Relaxed crystal structures

Tl3NiO6 (Cmc21), relaxed in r2SCAN+U:
{"group": "Cmc2_1", "cell": {"a": 8.895, "b": 10.865, "c": 5.557}, "sites": [["Tl", "8b", 0.1996, 0.1125, 0.43], ["Tl", "4a", 0, 0.3961, 0.3714], ["Ni", "4a", 0, 0.1843, -0.0651], ["O", "8b", 0.1498, 0.2529, 0.1332], ["O", "8b", 0.3384, 0.0177, 0.1513], ["O", "4a", 0, 0.0201, -0.0488], ["O", "4a", 0, 0.2222, 0.6107]]}

Tl6Ni5O2(PO4)4 (P-1), relaxed in r2SCAN+U:
{"group": "P-1", "cell": {"a": 4.912, "b": 10.43, "c": 10.174, "alpha": 85.64, "beta": 100.89, "gamma": 104.21}, "sites": [["Tl", "2i", 0.2328, 0.0067, 0.3071], ["Tl", "2i", 0.8509, 0.4063, 0.3516], ["Tl", "2i", 0.5916, 0.771, 0.3944], ["Ni", "1a", 0, 0, 0], ["Ni", "2i", 0.5721, 0.1462, -0.0022], ["Ni", "2i", 0.7106, 0.4296, -0.0061], ["P", "2i", 0.2093, 0.2874, 0.167], ["P", "2i", 0.9262, 0.6985, 0.1725], ["O", "2i", 0.3711, -0.0015, 0.1044], ["O", "2i", 0.276, 0.2859, 0.3204], ["O", "2i", -0.0117, 0.683, 0.3264], ["O", "2i", 0.4899, 0.2917, 0.115], ["O", "2i", 0.2075, 0.7043, 0.1214], ["O", "2i", 0.9801, 0.16, 0.1215], ["O", "2i", 0.82, 0.8272, 0.1339], ["O", "2i", 0.0935, 0.4128, 0.1179], ["O", "2i", 0.6899, 0.5746, 0.1194]]}

Ni5O6 (P4/mmm), relaxed in r2SCAN+U:
{"group": "P4/mmm", "cell": {"a": 2.92, "c": 12.317}, "sites": [["Ni", "1a", 0, 0, 0], ["Ni", "2g", 0, 0, 0.3498], ["Ni", "2h", 0.5, 0.5, 0.1702], ["O", "1b", 0, 0, 0.5], ["O", "1c", 0.5, 0.5, 0], ["O", "2g", 0, 0, 0.1692], ["O", "2h", 0.5, 0.5, 0.3287]]}

Ni10O11 (C2/m), relaxed in r2SCAN+U:
{"group": "C2/m", "cell": {"a": 5.84, "b": 5.843, "c": 12.325, "beta": 92.62}, "sites": [["Ni", "2a", 0, 0, 0], ["Ni", "2b", 0, 0.5, 0], ["Ni", "4i", 0.0371, 0, 0.3538], ["Ni", "4i", 0.466, 0, 0.6629], ["Ni", "8j", 0.2335, 0.2506, 0.8288], ["O", "2c", 0, 0, 0.5], ["O", "4e", 0.25, 0.25, 0], ["O", "4i", 0.0161, 0, 0.1726], ["O", "4i", 0.4829, 0, 0.8303], ["O", "8j", 0.2186, 0.2527, 0.6642]]}

Ni19O21 (Immm), relaxed in r2SCAN+U:
{"group": "Immm", "cell": {"a": 2.924, "b": 8.831, "c": 29.145}, "sites": [["O", "2a", 0, 0, 0], ["Ni", "2c", 0.5, 0.5, 0], ["O", "4g", 0, 0.3599, 0], ["Ni", "4i", 0, 0, 0.0638], ["Ni", "8l", 0, 0.3258, 0.0683], ["O", "8l", 0, 0.3358, 0.426], ["O", "4i", 0, 0, 0.4281], ["O", "4i", 0, 0, 0.1423], ["O", "8l", 0, 0.3315, 0.1419], ["Ni", "8l", 0, 0.3346, 0.358], ["Ni", "4i", 0, 0, 0.3582], ["Ni", "4i", 0, 0, 0.2142], ["Ni", "8l", 0, 0.3327, 0.2137], ["O", "8l", 0, 0.3331, 0.2863], ["O", "4i", 0, 0, 0.2861]]}

Ni19O21 (C2/m), relaxed in r2SCAN+U:
{"group": "C2/m", "cell": {"a": 29.161, "b": 2.926, "c": 8.872, "beta": 95.88}, "sites": [["O", "2a", 0, 0, 0], ["Ni", "2d", 0, 0.5, 0.5], ["O", "4i", -0.0004, 0, 0.3621], ["Ni", "4i", 0.064, 0, 0.0187], ["Ni", "4i", 0.0677, 0, 0.3446], ["Ni", "4i", 0.0685, 0, 0.7], ["O", "4i", 0.5735, 0, 0.1873], ["O", "4i", 0.5729, 0, 0.861], ["O", "4i", 0.5675, 0, 0.5194], ["O", "4i", 0.1424, 0, 0.0484], ["O", "4i", 0.1413, 0, 0.383], ["O", "4i", 0.1409, 0, 0.7105], ["Ni", "4i", 0.6418, 0, 0.2112], ["Ni", "4i", 0.6416, 0, 0.8833], ["Ni", "4i", 0.6409, 0, 0.5473], ["Ni", "4i", 0.2138, 0, 0.0705], ["Ni", "4i", 0.2135, 0, 0.4049], ["Ni", "4i", 0.2136, 0, 0.7376], ["O", "4i", 0.7142, 0, 0.2391], ["O", "4i", 0.7139, 0, 0.9039], ["O", "4i", 0.713, 0, 0.5703]]}

Ni7O8 (P21/m), relaxed in r2SCAN+U:
{"group": "P2_1/m", "cell": {"a": 5.955, "b": 2.912, "c": 16.356, "beta": 89.9}, "sites": [["Ni", "2e", 0.1301, 0.25, 0.0571], ["O", "2e", 0.9201, 0.75, 0.0566], ["O", "2e", 0.3283, 0.75, 0.0584], ["Ni", "2e", 0.8592, 0.75, 0.1787], ["Ni", "2e", 0.3877, 0.75, 0.1766], ["O", "2e", 0.1207, 0.25, 0.1742], ["O", "2e", 0.6249, 0.25, 0.1871], ["Ni", "2e", 0.125, 0.25, 0.3075], ["Ni", "2e", 0.6237, 0.25, 0.3088], ["O", "2e", 0.8797, 0.75, 0.3072], ["O", "2e", 0.3697, 0.75, 0.3078], ["Ni", "2e", 0.8752, 0.75, 0.4358], ["Ni", "2e", 0.3746, 0.75, 0.4358], ["O", "2e", 0.1244, 0.25, 0.4356], ["O", "2e", 0.6255, 0.25, 0.4364]]}

Ni7O8 (P-1), relaxed in r2SCAN+U:
{"group": "P-1", "cell": {"a": 5.875, "b": 5.877, "c": 8.791, "alpha": 89.45, "beta": 110.04, "gamma": 90.24}, "sites": [["Ni", "2i", 0.6844, 0.3773, 0.122], ["Ni", "2i", 0.1768, 0.3671, 0.1209], ["Ni", "2i", 0.6936, 0.884, 0.12], ["Ni", "2i", 0.0638, 0.123, 0.3733], ["Ni", "2i", 0.5517, 0.6335, 0.371], ["Ni", "2i", 0.5522, 0.1206, 0.3688], ["Ni", "2i", 0.0624, 0.6328, 0.3682], ["O", "2i", 0.911, 0.156, 0.1328], ["O", "2i", 0.4498, 0.6053, 0.11], ["O", "2i", 0.9115, 0.6021, 0.1233], ["O", "2i", 0.4597, 0.1512, 0.1235], ["O", "2i", 0.7969, 0.3844, 0.3541], ["O", "2i", 0.315, 0.873, 0.3883], ["O", "2i", 0.3087, 0.3812, 0.3746], ["O", "2i", 0.8109, 0.8724, 0.3728]]}

Ni7O8 (C2/m), relaxed in r2SCAN+U:
{"group": "C2/m", "cell": {"a": 9.841, "b": 2.911, "c": 20.207, "beta": 102.22}, "sites": [["Ni", "2a", 0, 0, 0], ["Ni", "4i", 0.46, 0, 0.1156], ["Ni", "4i", 0.2241, 0, 0.176], ["Ni", "4i", 0.9825, 0, 0.2441], ["Ni", "4i", 0.7369, 0, 0.3073], ["Ni", "4i", 0.4908, 0, 0.3716], ["Ni", "4i", 0.2454, 0, 0.4358], ["Ni", "2c", 0, 0, 0.5], ["O", "4i", 0.3894, 0, 0.0168], ["O", "4i", 0.07, 0, 0.0928], ["O", "4i", 0.8548, 0, 0.1514], ["O", "4i", 0.6072, 0, 0.2115], ["O", "4i", 0.358, 0, 0.2749], ["O", "4i", 0.1138, 0, 0.3399], ["O", "4i", 0.868, 0, 0.4036], ["O", "4i", 0.6226, 0, 0.468]]}
